Relaxed structures: P63/mmc Ti3Al(0001) on P-4m2 InGaAs2(100) [zincblende (110)]

4 cells of Ti3Al(0001) on 5 of InGaAs2(100), with [11-20] along [001]; the film is strained by +3.8% and +3.3% in the plane and −1.9% along its normal. The learned potential PET-MAD placed the film on the substrate, for up to three pairs of terminations. DFT then relaxed up to 6 Å on each side of the interface, with the rest of the substrate held and the rest of the film rigid, and the same atoms of each slab alone.

The interface (20 Al, 60 As, 30 Ga, 30 In and 60 Ti atoms), relaxed in r2SCAN+rVV10:
200
Lattice="0 5.929 0 -20.6434 0 0 0 0 48" pbc="T T F"
As -18.585 4.101 6.947
As -14.456 4.101 6.947
As -10.328 4.101 6.947
As -6.199 4.101 6.947
As -2.07 4.101 6.947
In -16.52 5.509 7.585
In -12.392 5.509 7.585
In -8.263 5.509 7.585
In -4.135 5.509 7.585
In -0.006 5.509 7.585
Ga -18.578 2.978 9.147
Ga -14.449 2.978 9.147
Ga -10.32 2.978 9.147
Ga -6.192 2.978 9.147
Ga -2.063 2.978 9.147
As -16.514 1.605 9.194
As -12.386 1.605 9.194
As -8.257 1.605 9.194
As -4.128 1.605 9.194
As 0 1.605 9.194
As -18.579 4.307 11.263
As -14.45 4.307 11.263
As -10.321 4.307 11.263
As -6.192 4.307 11.263
As -2.064 4.307 11.263
In -16.514 5.923 11.286
In -12.385 5.923 11.286
In -8.256 5.923 11.286
In -4.128 5.923 11.286
In 0.001 5.923 11.286
As -16.515 1.602 13.335
As -12.386 1.602 13.335
As -8.257 1.602 13.335
As -4.129 1.602 13.335
As 0 1.602 13.335
Ga -18.579 2.965 13.335
Ga -14.45 2.965 13.335
Ga -10.322 2.965 13.335
Ga -6.193 2.965 13.335
Ga -2.064 2.965 13.335
In -16.515 0 15.399
In -12.386 0 15.399
In -8.257 0 15.399
In -4.129 0 15.399
In 0 0 15.399
As -18.579 4.327 15.399
As -14.45 4.327 15.399
As -10.322 4.327 15.399
As -6.193 4.327 15.399
As -2.064 4.327 15.399
As -16.515 1.602 17.464
As -12.386 1.602 17.464
As -8.257 1.602 17.464
As -4.129 1.602 17.464
As 0 1.602 17.464
Ga -18.579 2.965 17.464
Ga -14.45 2.965 17.464
Ga -10.322 2.965 17.464
Ga -6.193 2.965 17.464
Ga -2.064 2.965 17.464
In -16.515 0 19.528
In -12.386 0 19.528
In -8.257 0 19.528
In -4.129 0 19.528
In 0 0 19.528
As -18.579 4.327 19.528
As -14.45 4.327 19.528
As -10.322 4.327 19.528
As -6.193 4.327 19.528
As -2.064 4.327 19.528
As -16.515 1.602 21.592
As -12.386 1.602 21.592
As -8.257 1.602 21.592
As -4.129 1.602 21.592
As 0 1.602 21.592
Ga -18.579 2.965 21.592
Ga -14.45 2.965 21.592
Ga -10.322 2.965 21.592
Ga -6.193 2.965 21.592
Ga -2.064 2.965 21.592
In -16.515 0 23.657
In -12.386 0 23.657
In -8.257 0 23.657
In -4.129 0 23.657
In 0 0 23.657
As -18.579 4.327 23.657
As -14.45 4.327 23.657
As -10.322 4.327 23.657
As -6.193 4.327 23.657
As -2.064 4.327 23.657
As -0.003 1.711 25.629
Ga -18.523 2.933 25.635
Ga -2.144 2.912 25.642
As -16.494 1.586 25.716
As -12.403 1.614 25.745
Ga -10.291 2.932 25.728
Ga -14.472 2.976 25.709
As -8.237 1.519 25.85
As -4.176 1.559 25.759
Ga -6.205 2.979 25.755
In -0.002 0.001 27.503
As -2.014 4.326 27.59
As -18.591 4.373 27.567
In -16.595 0.085 27.846
As -10.366 4.302 27.795
As -14.566 4.356 27.752
In -12.437 5.891 27.774
In -4.005 0.04 27.91
As -6.072 4.293 27.893
In -8.225 5.864 28.055
Ga -5.729 2.905 29.917
Ga -14.73 3.142 29.85
Ga -10.98 3.166 29.894
Ga -18.933 3.756 29.871
Ga -1.588 3.779 29.911
As -12.92 1.37 29.966
As -16.935 1.604 29.97
As -3.413 1.577 29.99
As -8.565 1.726 30.026
As -0.083 0.167 30.133
Ti -17.757 0.019 31.905
Ti -2.284 5.823 31.875
Ti -7.493 0.128 31.956
Ti -15.189 1.438 31.953
Ti -4.994 1.468 32.048
Ti -17.767 2.934 32.029
Ti -7.404 2.946 32.028
Ti -12.582 2.977 32.04
Ti -20.393 4.373 31.971
Al -15.189 4.45 32.042
Al -4.918 4.468 32.021
Ti -12.579 5.793 32.026
Al -10.078 1.439 32.053
Al -20.399 1.562 32.065
Ti -2.421 2.938 32.125
Ti -10.117 4.441 32.086
Ti -11.758 1.439 34.208
Ti -1.424 1.413 34.208
Al -16.911 1.451 34.214
Ti -19.513 2.911 34.232
Ti -9.218 2.918 34.208
Ti -14.376 2.959 34.234
Ti -4.118 2.995 34.248
Ti -16.909 4.462 34.2
Ti -6.597 4.505 34.211
Al -1.453 4.45 34.224
Ti -19.479 5.923 34.192
Ti -14.349 5.883 34.205
Ti -9.197 5.921 34.216
Ti -3.992 5.907 34.185
Al -6.638 1.472 34.255
Al -11.778 4.419 34.274
Ti -17.778 0.02 36.492
Ti -7.457 0.02 36.492
Al -20.384 1.464 36.492
Ti -15.264 1.464 36.49
Al -10.062 1.464 36.492
Ti -4.942 1.464 36.49
Ti -17.793 2.925 36.491
Ti -7.471 2.925 36.491
Ti -12.618 2.985 36.492
Ti -2.296 2.985 36.492
Ti -20.425 4.429 36.49
Al -15.223 4.428 36.492
Ti -10.103 4.429 36.49
Al -4.901 4.428 36.492
Ti -12.632 5.889 36.491
Ti -2.31 5.889 36.491
Al -16.942 1.47 38.721
Al -6.62 1.47 38.721
Al -11.781 4.434 38.721
Al -1.459 4.434 38.721
Ti -19.53 0.008 38.793
Ti -9.208 0.008 38.793
Ti -11.744 1.466 38.789
Ti -1.422 1.466 38.789
Ti -19.533 2.927 38.794
Ti -9.212 2.927 38.794
Ti -14.369 2.972 38.793
Ti -4.047 2.972 38.793
Ti -16.905 4.43 38.789
Ti -6.583 4.43 38.789
Ti -14.372 5.891 38.794
Ti -4.051 5.891 38.794
Ti -17.744 0.082 40.953
Ti -7.422 0.082 40.953
Ti -15.355 1.464 40.958
Ti -5.034 1.464 40.958
Ti -17.742 2.844 40.953
Ti -7.421 2.844 40.953
Ti -12.583 3.047 40.953
Ti -2.261 3.047 40.953
Ti -20.516 4.429 40.958
Ti -10.195 4.429 40.958
Ti -12.582 5.808 40.953
Ti -2.26 5.808 40.953
Al -20.387 1.464 41.066
Al -10.066 1.464 41.066
Al -15.226 4.428 41.066
Al -4.905 4.428 41.066

The strained slab of P63/mmc Ti3Al(0001) alone (20 Al and 60 Ti atoms), relaxed in r2SCAN+rVV10:
80
Lattice="0 5.929 0 -20.6434 0 0 0 0 22.4" pbc="T T F"
Al -20.393 1.478 6.625
Al -10.071 1.478 6.625
Al -15.232 4.442 6.625
Al -4.91 4.442 6.625
Ti -17.753 0.097 6.792
Ti -7.432 0.097 6.792
Ti -15.366 1.48 6.79
Ti -5.044 1.48 6.79
Ti -17.753 2.862 6.791
Ti -7.431 2.862 6.791
Ti -12.592 3.061 6.792
Ti -2.271 3.061 6.792
Ti -20.527 4.444 6.79
Ti -10.205 4.444 6.79
Ti -12.592 5.826 6.791
Ti -2.27 5.826 6.791
Ti -19.541 0.014 8.883
Ti -9.219 0.014 8.883
Ti -11.755 1.48 8.884
Ti -1.434 1.48 8.884
Ti -19.544 2.942 8.882
Ti -9.222 2.942 8.882
Ti -14.38 2.978 8.883
Ti -4.058 2.978 8.883
Ti -16.916 4.445 8.884
Ti -6.595 4.445 8.884
Ti -14.383 5.907 8.882
Ti -4.061 5.907 8.882
Al -16.954 1.481 8.995
Al -6.633 1.481 8.995
Al -11.793 4.446 8.995
Al -1.472 4.446 8.995
Ti -17.79 0.031 11.199
Ti -7.468 0.031 11.199
Al -20.396 1.474 11.199
Ti -15.276 1.475 11.198
Al -10.074 1.474 11.199
Ti -4.954 1.475 11.198
Ti -17.804 2.935 11.199
Ti -7.483 2.935 11.199
Ti -12.629 2.995 11.199
Ti -2.308 2.995 11.199
Ti -20.436 4.439 11.198
Al -15.235 4.439 11.199
Ti -10.115 4.439 11.198
Al -4.913 4.439 11.199
Ti -12.643 5.9 11.199
Ti -2.322 5.9 11.199
Al -16.953 1.48 13.429
Al -6.632 1.48 13.429
Al -11.792 4.444 13.429
Al -1.471 4.444 13.429
Ti -19.541 0.018 13.501
Ti -9.22 0.018 13.501
Ti -11.756 1.476 13.496
Ti -1.434 1.476 13.496
Ti -19.545 2.937 13.502
Ti -9.223 2.937 13.502
Ti -14.381 2.982 13.501
Ti -4.059 2.982 13.501
Ti -16.917 4.441 13.496
Ti -6.595 4.441 13.496
Ti -14.384 5.902 13.502
Ti -4.062 5.902 13.502
Ti -17.755 0.092 15.66
Ti -7.434 0.092 15.66
Ti -15.367 1.475 15.666
Ti -5.045 1.475 15.666
Ti -17.754 2.854 15.661
Ti -7.433 2.854 15.661
Ti -12.595 3.057 15.66
Ti -2.273 3.057 15.66
Ti -20.528 4.439 15.666
Ti -10.206 4.439 15.666
Ti -12.593 5.819 15.661
Ti -2.272 5.819 15.661
Al -20.399 1.474 15.774
Al -10.077 1.474 15.774
Al -15.238 4.439 15.774
Al -4.916 4.439 15.774

The interface (20 Al, 60 As, 30 Ga, 30 In and 60 Ti atoms), relaxed in r2SCAN+rVV10:
200
Lattice="0 5.929 0 -20.6434 0 0 0 0 48" pbc="T T F"
As -16.518 1.472 6.81
As -12.39 1.472 6.81
As -8.261 1.472 6.81
As -4.133 1.472 6.81
As -0.004 1.472 6.81
Ga -18.583 2.571 7.578
Ga -14.454 2.571 7.578
Ga -10.325 2.571 7.578
Ga -6.196 2.571 7.578
Ga -2.068 2.571 7.578
In -16.514 0.029 9.044
In -12.385 0.029 9.044
In -8.256 0.029 9.044
In -4.128 0.029 9.044
In 0.001 0.029 9.044
As -18.58 4.346 9.239
As -14.451 4.346 9.239
As -10.323 4.346 9.239
As -6.194 4.346 9.239
As -2.065 4.346 9.239
As -16.513 1.565 11.215
As -12.384 1.565 11.215
As -8.255 1.565 11.215
As -4.127 1.565 11.215
As 0.002 1.565 11.215
Ga -18.578 2.944 11.281
Ga -14.449 2.944 11.281
Ga -10.32 2.944 11.281
Ga -6.191 2.944 11.281
Ga -2.063 2.944 11.281
In -16.515 0 13.316
In -12.386 0 13.316
In -8.257 0 13.316
In -4.129 0 13.316
In 0 0 13.316
As -18.579 4.327 13.316
As -14.45 4.327 13.316
As -10.322 4.327 13.316
As -6.193 4.327 13.316
As -2.064 4.327 13.316
As -16.515 1.602 15.381
As -12.386 1.602 15.381
As -8.257 1.602 15.381
As -4.129 1.602 15.381
As 0 1.602 15.381
Ga -18.579 2.965 15.381
Ga -14.45 2.965 15.381
Ga -10.322 2.965 15.381
Ga -6.193 2.965 15.381
Ga -2.064 2.965 15.381
In -16.515 0 17.445
In -12.386 0 17.445
In -8.257 0 17.445
In -4.129 0 17.445
In 0 0 17.445
As -18.579 4.327 17.445
As -14.45 4.327 17.445
As -10.322 4.327 17.445
As -6.193 4.327 17.445
As -2.064 4.327 17.445
As -16.515 1.602 19.509
As -12.386 1.602 19.509
As -8.257 1.602 19.509
As -4.129 1.602 19.509
As 0 1.602 19.509
Ga -18.579 2.965 19.509
Ga -14.45 2.965 19.509
Ga -10.322 2.965 19.509
Ga -6.193 2.965 19.509
Ga -2.064 2.965 19.509
In -16.515 0 21.574
In -12.386 0 21.574
In -8.257 0 21.574
In -4.129 0 21.574
In 0 0 21.574
As -18.579 4.327 21.574
As -14.45 4.327 21.574
As -10.322 4.327 21.574
As -6.193 4.327 21.574
As -2.064 4.327 21.574
As -16.515 1.602 23.638
As -12.386 1.602 23.638
As -8.257 1.602 23.638
As -4.129 1.602 23.638
As 0 1.602 23.638
Ga -18.579 2.965 23.638
Ga -14.45 2.965 23.638
Ga -10.322 2.965 23.638
Ga -6.193 2.965 23.638
Ga -2.064 2.965 23.638
In -8.247 5.832 25.61
In -4.125 5.869 25.646
In -0.03 0.041 25.727
As -14.448 4.332 25.73
As -10.307 4.268 25.722
As -6.192 4.258 25.727
As -2.055 4.32 25.731
As -18.563 4.434 25.669
In -12.375 5.881 25.658
In -16.465 0.07 25.75
As -12.377 1.588 27.679
As -4.095 1.567 27.666
As -16.473 1.821 27.731
As -0.012 1.794 27.694
Ga -10.247 2.793 27.73
Ga -6.234 2.77 27.726
As -8.243 1.311 27.766
Ga -18.578 3.154 27.762
Ga -14.344 3.116 27.91
Ga -2.129 3.09 27.904
In -11.851 0.271 29.828
In -4.572 0.281 29.836
In -20.491 0.52 29.891
In -16.632 0.478 29.894
As -18.593 4.399 29.924
In -8.108 5.622 29.861
As -14.302 4.567 30.022
As -10.184 3.499 30.088
As -6.233 3.454 30.085
As -2.089 4.391 30.093
Ti -8.245 3.467 32.004
Ti -13.517 0.325 32.117
Ti -5.602 1.825 32.093
Ti -10.756 1.965 32.086
Al -3.028 3.217 32.121
Al -13.417 3.266 32.086
Ti -15.972 4.794 32.063
Ti -0.366 4.785 32.054
Ti -10.698 4.973 32.108
Ti -5.696 4.952 32.09
Ti -2.993 0.275 32.154
Al -18.516 0.423 32.221
Ti -18.546 3.243 32.184
Al -8.232 0.534 32.321
Ti -15.982 1.788 32.319
Ti -0.385 1.894 32.281
Ti -12.529 1.847 34.306
Ti -2.208 1.864 34.344
Ti -15.035 3.366 34.335
Al -9.914 3.388 34.339
Ti -4.714 3.387 34.288
Ti -12.52 4.768 34.302
Ti -2.133 4.765 34.328
Ti -17.639 4.858 34.34
Ti -20.227 0.34 34.37
Al -15.081 0.333 34.394
Ti -9.935 0.436 34.391
Al -4.762 0.396 34.351
Ti -17.729 1.861 34.407
Ti -7.338 1.948 34.354
Al -20.23 3.38 34.401
Ti -7.363 4.886 34.36
Al -18.526 0.382 36.624
Ti -13.406 0.382 36.623
Al -8.205 0.382 36.624
Ti -3.084 0.382 36.623
Ti -15.935 1.843 36.624
Ti -5.613 1.843 36.624
Ti -10.76 1.903 36.624
Ti -0.438 1.903 36.624
Ti -18.567 3.347 36.623
Al -13.365 3.346 36.624
Ti -8.245 3.347 36.623
Al -3.044 3.346 36.624
Ti -10.774 4.807 36.624
Ti -0.452 4.807 36.624
Ti -15.921 4.867 36.624
Ti -5.599 4.867 36.624
Ti -20.208 0.384 38.921
Al -15.084 0.388 38.854
Ti -9.886 0.384 38.921
Al -4.762 0.388 38.854
Ti -17.675 1.845 38.927
Ti -7.354 1.845 38.927
Ti -12.511 1.89 38.926
Ti -2.189 1.89 38.926
Ti -15.047 3.348 38.921
Ti -4.726 3.348 38.921
Al -20.245 3.352 38.854
Al -9.923 3.352 38.854
Ti -12.515 4.809 38.927
Ti -2.193 4.809 38.927
Ti -17.672 4.855 38.926
Ti -7.35 4.855 38.926
Ti -13.498 0.382 41.091
Ti -3.176 0.382 41.091
Ti -15.885 1.762 41.086
Ti -5.563 1.762 41.086
Ti -10.725 1.965 41.085
Ti -0.403 1.965 41.085
Ti -18.659 3.347 41.091
Ti -8.337 3.347 41.091
Ti -10.724 4.726 41.086
Ti -0.402 4.726 41.086
Ti -15.886 4.929 41.085
Ti -5.564 4.929 41.085
Al -18.529 0.382 41.199
Al -8.208 0.382 41.199
Al -13.369 3.346 41.199
Al -3.047 3.346 41.199
